Relaxed structures: Pnma MoO3(100) on P-3m1 La2O2Se(0001)

2 cells of MoO3(100) on 2 of La2O2Se(0001), with [001] along [11-20]; the film is strained by +4.4% and −4.3% in the plane and +0.5% along its normal. The learned potential PET-MAD placed the film on the substrate, for up to three pairs of terminations. DFT then relaxed up to 6 Å on each side of the interface, with the rest of the substrate held and the rest of the film rigid, and the same atoms of each slab alone.

The strained slab of Pnma MoO3(100) alone (12 Mo and 36 O atoms), relaxed in r2SCAN+rVV10:
48
Lattice="4.074 0 0 0 7.0564 0 0 0 33.6" pbc="T T F"
O 0.998 2.803 6.815
O 0.999 6.33 6.814
Mo 0.777 2.802 8.469
Mo 0.777 6.33 8.467
O 3.13 2.802 8.649
O 3.131 6.33 8.648
O 1.189 1.038 9.066
O 1.189 4.567 9.066
O 1.145 2.804 10.866
O 1.144 6.332 10.867
O 3.276 1.039 11.259
O 3.276 4.567 11.259
Mo 1.562 1.04 11.458
Mo 1.562 4.568 11.458
O 1.355 1.041 13.118
O 1.355 4.569 13.118
O 3.316 2.789 13.669
O 3.316 6.318 13.669
Mo 3.543 2.779 15.324
Mo 3.543 6.307 15.324
O 1.178 2.743 15.56
O 1.178 6.271 15.56
O 3.117 1.009 15.915
O 3.117 4.537 15.915
O 3.152 2.795 17.759
O 3.152 6.324 17.759
O 1.028 1.049 18.096
O 1.028 4.577 18.096
Mo 2.736 1.029 18.342
Mo 2.736 4.557 18.342
O 2.936 1.032 20.004
O 2.936 4.56 20.004
O 0.976 2.801 20.478
O 0.976 6.33 20.478
Mo 0.783 2.802 22.145
Mo 0.783 6.33 22.145
O 3.147 2.801 22.368
O 3.147 6.33 22.368
O 1.197 1.038 22.738
O 1.197 4.566 22.738
O 1.143 2.801 24.584
O 1.143 6.33 24.584
O 3.269 1.039 25.004
O 3.269 4.567 25.004
Mo 1.547 1.038 25.19
Mo 1.547 4.566 25.19
O 1.327 1.035 26.841
O 1.327 4.563 26.841
